Relaxed structures: Ba3FeNb2O9

In Ba3FeNb2O9, every Ba atom was replaced by Ca, Sr or Pb. Each began in the structure of Ba3FeNb2O9, and the atoms and the lattice relaxed within its symmetry.

Ba3FeNb2O9 (P-3m1), spin-polarized, relaxed in r2SCAN:
{"group": "P-3m1", "cell": {"a": 5.792, "c": 7.068}, "sites": [["Ba", "1a", 0, 0, 0], ["Ba", "2d", "1/3", "2/3", 0.3349], ["Fe", "1b", 0, 0, 0.5], ["Nb", "2d", "1/3", "2/3", 0.8229], ["O", "3e", 0, 0.5, 0], ["O", "6i", 0.1715, 0.343, 0.6728]]}

Pb3FeNb2O9 (P-3m1), held on the lattice of Ba3FeNb2O9, spin-polarized, relaxed in r2SCAN:
{"group": "P-3m1", "cell": {"a": 5.792, "c": 7.068}, "sites": [["Fe", "1b", 0, 0, 0.5], ["Nb", "2d", "1/3", "2/3", 0.8102], ["O", "3e", 0, 0.5, 0], ["O", "6i", 0.1688, 0.3377, 0.6753], ["Pb", "1a", 0, 0, 0], ["Pb", "2d", "1/3", "2/3", 0.2976]]}
